Relaxed point defects in O5La3YTe (P3m1)

Each is one defect in a periodic cell, named by the atoms that it adds and removes. Nearby atoms may have rearranged, and its site needn't be the most stable one. Unless it was free, the lattice is the bulk crystal's, which may come from another functional.

Y in place of one Te atom (La21O35Te6Y8, charge +5), loosely relaxed in r2SCAN:
70
Lattice="-7.9721 -6.904 0 -9.9651 3.452 0 0 0 -13.4768" pbc="T T T"
O -4.045 -0.058 -13.46
O -5.845 -3.404 -13.351
O -12.073 -0.016 -13.392
La -2.038 -1.205 -12.289
La -12.006 -4.567 -12.075
La -7.921 -4.51 -12.134
La -7.957 2.246 -12.074
La -5.912 -1.155 -11.959
La -13.951 -1.135 -11.965
La -10.052 -1.133 -12.01
O -9.943 -5.821 -11.481
O -7.991 -2.224 -11.464
O -16.009 -2.359 -11.442
O -5.955 1.122 -11.37
O -12.003 -2.282 -11.317
O -10.085 1.227 -11.302
O -3.809 -2.215 -11.09
O -7.982 -4.441 -9.772
O -11.949 -4.529 -9.674
O -7.873 2.222 -9.677
O -14.103 -1.239 -9.589
O -9.969 -1.169 -9.623
O -6.044 -1.197 -9.576
Y -9.916 -5.444 -9.378
Y -16.105 -2.431 -9.245
Y -8.015 -2.25 -9.182
Y -9.728 1.092 -9.167
Y -5.929 1.165 -9.152
Y -12.012 -2.294 -9.121
Y -4.313 -2.535 -8.981
O -0.376 -0.121 -8.612
Te -3.849 -0.056 -7.068
Te -11.847 0.286 -7.003
Te -6.186 -3.7 -6.874
Te -9.849 -3.597 -6.914
Te -14.014 -3.467 -6.936
Te -7.947 0.062 -6.902
Y -0.931 -0.003 -6.687
La -11.909 -4.637 -4.617
La -13.99 -1.255 -4.575
La -10.006 -1.112 -4.581
La -6.034 -1.181 -4.544
La -7.859 2.251 -4.472
La -7.919 -4.463 -4.309
O -9.735 -5.961 -4.212
La -2.193 -1.345 -4.2
O -11.95 -2.35 -4.004
O -5.894 1.098 -3.952
O -9.996 1.276 -3.994
O -16.007 -2.361 -3.916
O -4.153 -2.435 -3.878
O -8.045 -2.202 -3.867
O -11.829 -4.682 -2.223
O -13.978 -1.254 -2.153
O -10.047 -1.084 -2.173
O -6.04 -1.171 -2.119
O -7.884 2.245 -2.143
O -7.958 -4.531 -1.977
O -2.103 -1.2 -1.957
La -11.965 -2.346 -1.53
La -5.884 1.098 -1.484
La -9.896 1.173 -1.481
La -9.916 -5.742 -1.418
La -15.915 -2.401 -1.442
La -4.154 -2.44 -1.424
La -8.07 -2.153 -1.411
O -9.939 3.368 -0.153
O -8.081 0.061 -0.071
O -13.904 -3.525 -0.032
O -10.05 -3.418 -0.031

Y in place of one Te atom (La21O35Te6Y8, charge -1), loosely relaxed in r2SCAN:
70
Lattice="-7.9721 -6.904 0 -9.9651 3.452 0 0 0 -13.4768" pbc="T T T"
O -5.946 -3.454 -13.464
O -4.035 -0.041 -13.463
O -17.835 -3.379 -13.445
O -13.95 -3.413 -13.364
O -9.964 -3.424 -13.41
O -12.009 -0.067 -13.433
La -11.981 -4.576 -12.052
La -7.932 -4.58 -12.065
La -2.006 -1.18 -12.056
La -7.915 2.346 -12.067
La -13.93 -1.155 -11.97
La -9.959 -1.214 -12.045
La -5.95 -1.141 -12.014
O -9.959 -5.768 -11.486
O -9.938 1.141 -11.506
O -7.941 -2.266 -11.375
O -5.945 1.142 -11.379
O -15.951 -2.295 -11.309
O -11.939 -2.312 -11.336
O -3.988 -2.298 -11.349
O -11.961 -4.583 -9.663
O -7.998 -4.504 -9.7
O -9.944 -1.182 -9.663
O -1.993 -1.201 -9.673
O -7.886 2.243 -9.704
O -13.847 -1.11 -9.607
O -5.959 -1.137 -9.606
Y -9.927 -5.689 -9.293
Y -9.887 1.15 -9.3
Y -16.1 -2.395 -9.106
Y -11.948 -2.3 -9.104
Y -7.961 -2.277 -9.126
Y -3.967 -2.328 -9.112
Y -5.946 1.155 -9.131
Te -9.921 -3.575 -6.915
Te -6.012 -3.527 -6.935
Te -14.026 -3.437 -6.926
Y -0.853 -0.487 -6.88
Te -3.846 -0.012 -6.902
Te -11.856 0.094 -6.886
Te -8.012 0.114 -6.927
La -5.964 -1.165 -4.556
La -7.983 -4.667 -4.464
La -11.967 -4.63 -4.493
La -9.955 -1.163 -4.499
La -13.929 -1.134 -4.543
La -8.025 2.318 -4.467
La -1.906 -1.117 -4.387
O -4.092 -2.375 -3.87
O -15.917 -2.283 -3.865
O -11.941 -2.337 -3.897
O -7.972 -2.278 -3.884
O -5.983 1.132 -3.889
O -10.01 -5.632 -3.713
O -9.865 1.038 -3.713
O -13.935 -1.17 -2.093
O -5.973 -1.171 -2.115
O -12.001 -4.587 -2.006
O -7.959 -4.591 -2.033
O -9.967 -1.201 -2.032
O -7.941 2.315 -2.021
O -1.946 -1.147 -1.937
La -15.938 -2.291 -1.454
La -11.972 -2.288 -1.459
La -7.948 -2.285 -1.473
La -3.996 -2.331 -1.472
La -5.978 1.094 -1.473
La -9.979 -5.734 -1.392
La -9.92 1.113 -1.392
O -7.906 -0.037 -0.05

Y in place of one Te atom (La21O35Te6Y8, charge -3, atomic moments summing to 0.6 μB), relaxed in r2SCAN:
70
Lattice="-7.9721 -6.904 0 -9.9651 3.452 0 0 0 -13.4768" pbc="T T T"
O -9.928 -3.433 -13.465
O -4.075 -0.012 -13.456
O -5.951 -3.483 -13.441
O -17.79 -3.378 -13.373
O -11.98 -0.083 -13.409
O -13.982 -3.394 -13.342
La -12.01 -4.597 -12.084
La -9.941 -1.216 -12.061
La -1.983 -1.171 -12.106
La -7.906 -4.624 -12.034
La -13.896 -1.147 -11.966
La -5.969 -1.136 -12.041
La -7.956 2.382 -12.03
O -9.997 -5.76 -11.53
O -9.96 1.104 -11.5
O -11.894 -2.358 -11.375
O -7.935 -2.286 -11.378
O -4.002 -2.264 -11.414
O -5.976 1.148 -11.383
O -15.892 -2.26 -11.216
O -11.963 -4.618 -9.688
O -8.055 -4.485 -9.677
O -9.93 -1.189 -9.664
O -2.058 -1.198 -9.704
O -13.581 -0.978 -9.663
O -7.908 2.185 -9.663
O -5.971 -1.125 -9.629
Y -9.936 -5.757 -9.331
Y -9.941 1.189 -9.3
Y -3.958 -2.313 -9.156
Y -11.896 -2.303 -9.136
Y -7.96 -2.275 -9.13
Y -5.949 1.153 -9.14
Y -16.291 -2.5 -9.034
Te -5.972 -3.521 -6.973
Te -13.995 -3.407 -6.977
Te -9.904 -3.612 -6.923
Te -3.898 -0.043 -6.921
Te -11.841 0.118 -6.885
Te -8.024 0.101 -6.932
Y -0.874 -0.416 -6.803
La -11.976 -4.717 -4.487
La -7.929 -4.66 -4.467
La -13.846 -1.132 -4.531
La -10.002 -1.148 -4.481
La -5.968 -1.132 -4.527
La -8.035 2.385 -4.501
La -1.994 -1.163 -4.281
O -11.944 -2.444 -3.898
O -4.162 -2.404 -3.872
O -7.982 -2.291 -3.875
O -15.852 -2.242 -3.859
O -6.091 1.165 -3.89
O -9.787 1.053 -3.759
O -9.956 -5.549 -3.743
O -13.948 -1.176 -2.058
O -6.016 -1.194 -2.079
O -12.015 -4.559 -1.968
O -7.931 -4.608 -2.031
O -9.935 -1.206 -2.035
O -7.934 2.326 -2.011
O -1.921 -1.127 -1.83
La -7.963 -2.325 -1.462
La -3.988 -2.315 -1.495
La -11.965 -2.249 -1.481
La -5.969 1.081 -1.491
La -9.997 -5.689 -1.426
La -15.92 -2.296 -1.446
La -9.894 1.094 -1.436
O -7.941 -0.044 -0.035

Y in place of one Te atom (La21O35Te6Y8, charge +2, atomic moments summing to 0.4 μB), loosely relaxed in r2SCAN:
70
Lattice="-7.9721 -6.904 0 -9.9651 3.452 0 0 0 -13.4768" pbc="T T T"
O -10.066 -3.404 -13.466
O -5.879 -3.409 -13.401
O -11.996 0.049 -13.392
La -12.019 -4.553 -12.105
La -7.97 -4.536 -12.134
La -2.018 -1.217 -12.135
La -7.971 2.229 -12.069
La -5.925 -1.181 -12.01
La -13.986 -1.135 -12.004
La -10.043 -1.142 -11.999
O -9.974 -5.771 -11.544
O -16.025 -2.361 -11.45
O -7.987 -2.242 -11.468
O -12.018 -2.277 -11.354
O -5.94 1.099 -11.408
O -10.014 1.185 -11.283
O -3.947 -2.313 -11.229
O -8.045 -4.458 -9.778
O -11.978 -4.538 -9.705
O -7.823 2.202 -9.693
O -14.066 -1.229 -9.629
O -9.977 -1.21 -9.634
O -6.029 -1.203 -9.606
Y -9.995 -5.538 -9.4
Y -16.095 -2.456 -9.24
Y -8.021 -2.275 -9.185
Y -5.917 1.129 -9.161
Y -12.022 -2.278 -9.127
Y -9.769 1.163 -9.099
Y -4.234 -2.49 -9.046
O -0.152 -0.1 -8.617
Te -3.813 -0.051 -7.014
Te -11.883 0.156 -6.991
Te -6.204 -3.732 -6.897
Te -14.035 -3.476 -6.946
Te -9.957 -3.528 -6.909
Te -7.918 0.013 -6.918
Y -8.799 -6.366 -6.792
La -11.981 -4.642 -4.576
La -13.951 -1.201 -4.566
La -9.967 -1.165 -4.55
La -6.001 -1.186 -4.56
La -8.029 2.314 -4.532
La -2.017 -1.249 -4.378
La -7.937 -4.584 -4.262
O -9.93 -5.811 -3.969
O -11.955 -2.348 -3.955
O -5.968 1.098 -3.953
O -4.05 -2.38 -3.923
O -9.97 1.085 -3.868
O -15.912 -2.292 -3.82
O -7.988 -2.27 -3.848
O -11.939 -4.659 -2.137
O -13.93 -1.201 -2.097
O -10.004 -1.175 -2.114
O -6.009 -1.175 -2.129
O -2.042 -1.193 -2.076
O -7.955 2.286 -2.134
O -7.974 -4.593 -1.926
La -11.951 -2.353 -1.508
La -4.052 -2.359 -1.47
La -9.943 1.141 -1.457
La -5.982 1.11 -1.522
La -9.999 -5.816 -1.428
La -15.882 -2.374 -1.422
La -8.019 -2.209 -1.415
O -8.027 0.041 -0.076
O -9.995 3.303 -0.071
O -13.952 -3.517 -0.028
O -3.985 -0.101 -0.041

Y in place of one Te atom (La21O35Te6Y8, charge +4, atomic moments summing to 0.6 μB), loosely relaxed in r2SCAN:
70
Lattice="-7.9721 -6.904 0 -9.9651 3.452 0 0 0 -13.4768" pbc="T T T"
O -10.078 -3.415 -13.452
O -12.031 0.055 -13.399
O -5.815 -3.365 -13.338
La -7.961 -4.515 -12.158
La -1.993 -1.213 -12.234
La -12.025 -4.537 -12.099
La -7.972 2.219 -12.069
La -5.883 -1.179 -11.961
La -13.972 -1.098 -11.976
La -10.05 -1.136 -11.996
O -9.978 -5.803 -11.499
O -16.03 -2.362 -11.474
O -7.981 -2.228 -11.479
O -5.94 1.102 -11.381
O -12.027 -2.258 -11.331
O -10.06 1.203 -11.25
O -3.804 -2.227 -11.052
O -8.034 -4.441 -9.789
O -11.971 -4.509 -9.692
O -7.845 2.207 -9.675
O -14.132 -1.245 -9.604
O -9.974 -1.197 -9.627
O -6.044 -1.222 -9.567
Y -9.97 -5.447 -9.415
Y -16.11 -2.458 -9.279
Y -8.029 -2.258 -9.19
Y -12.038 -2.275 -9.118
Y -9.723 1.119 -9.099
Y -5.918 1.147 -9.148
Y -4.328 -2.559 -8.951
O -0.308 -0.115 -8.668
Te -3.779 -0.056 -7.09
Te -11.874 0.171 -7.028
Te -6.28 -3.797 -6.872
Te -14.048 -3.483 -6.944
Te -9.926 -3.541 -6.911
Te -7.911 0.009 -6.905
Y -8.766 -6.408 -6.774
La -11.965 -4.647 -4.6
La -13.968 -1.232 -4.576
La -9.979 -1.163 -4.564
La -6.008 -1.187 -4.564
La -7.975 2.282 -4.515
La -2.059 -1.298 -4.356
La -7.928 -4.522 -4.208
O -9.862 -5.856 -4.062
O -11.956 -2.359 -3.987
O -5.955 1.096 -3.969
O -4.057 -2.387 -3.949
O -9.975 1.115 -3.915
O -15.952 -2.317 -3.838
O -8 -2.249 -3.842
O -11.904 -4.672 -2.182
O -13.947 -1.22 -2.133
O -10.016 -1.165 -2.134
O -6.017 -1.177 -2.149
O -2.053 -1.196 -2.075
O -7.925 2.271 -2.149
O -7.957 -4.565 -1.89
La -11.959 -2.359 -1.523
La -4.074 -2.379 -1.482
La -9.92 1.14 -1.489
La -5.949 1.1 -1.512
La -9.987 -5.807 -1.441
La -15.87 -2.4 -1.415
La -8.029 -2.165 -1.386
O -8.04 0.059 -0.075
O -9.995 3.29 -0.094
O -13.935 -3.528 -0.039
O -3.983 -0.108 -0.041

Y in place of one Te atom (La21O35Te6Y8, charge -2, atomic moments summing to 0.4 μB), loosely relaxed in r2SCAN:
70
Lattice="-7.9721 -6.904 0 -9.9651 3.452 0 0 0 -13.4768" pbc="T T T"
O -11.989 -0.091 -13.46
O -17.793 -3.374 -13.397
O -13.982 -3.382 -13.371
La -12.025 -4.589 -12.056
La -1.958 -1.153 -12.066
La -7.902 -4.639 -12.019
La -9.931 -1.237 -12.044
La -5.963 -1.136 -12.018
La -7.969 2.404 -12.012
La -13.881 -1.134 -11.946
O -10.02 -5.742 -11.544
O -9.955 1.077 -11.524
O -11.896 -2.353 -11.364
O -7.924 -2.292 -11.374
O -3.991 -2.253 -11.404
O -5.982 1.147 -11.383
O -15.865 -2.238 -11.218
O -11.968 -4.61 -9.669
O -8.051 -4.475 -9.665
O -9.925 -1.191 -9.652
O -2.057 -1.2 -9.679
O -7.891 2.189 -9.654
O -5.964 -1.127 -9.612
O -13.575 -0.969 -9.643
Y -9.92 -5.748 -9.331
Y -9.926 1.199 -9.311
Y -11.894 -2.294 -9.112
Y -7.958 -2.271 -9.117
Y -3.955 -2.31 -9.135
Y -5.944 1.149 -9.127
Y -16.301 -2.503 -9.047
Te -5.994 -3.537 -6.958
Te -14.026 -3.418 -6.954
Te -9.912 -3.62 -6.903
Te -3.872 -0.023 -6.888
Te -11.849 0.11 -6.858
Te -8.016 0.113 -6.92
Y -0.864 -0.457 -6.835
La -5.976 -1.174 -4.556
La -13.919 -1.116 -4.552
La -7.973 -4.687 -4.47
La -11.985 -4.624 -4.5
La -9.954 -1.175 -4.507
La -8.03 2.327 -4.482
La -1.898 -1.104 -4.356
O -4.099 -2.363 -3.859
O -15.892 -2.282 -3.872
O -11.945 -2.339 -3.905
O -7.974 -2.3 -3.886
O -5.995 1.122 -3.891
O -10.034 -5.606 -3.693
O -9.859 1.033 -3.711
O -13.924 -1.157 -2.109
O -9.965 -1.207 -2.058
O -5.982 -1.178 -2.118
O -12.029 -4.577 -2.008
O -7.949 -4.619 -2.045
O -7.951 2.313 -2.028
O -1.933 -1.131 -1.89
La -15.911 -2.288 -1.453
La -11.967 -2.279 -1.457
La -7.956 -2.314 -1.467
La -4.001 -2.325 -1.456
La -5.996 1.086 -1.467
La -10 -5.694 -1.38
La -9.909 1.089 -1.391
O -7.934 -0.075 -0.072
O -5.936 -3.474 -0.008
O -9.937 -3.426 -0.012
O -4.088 -0.009 -0.027
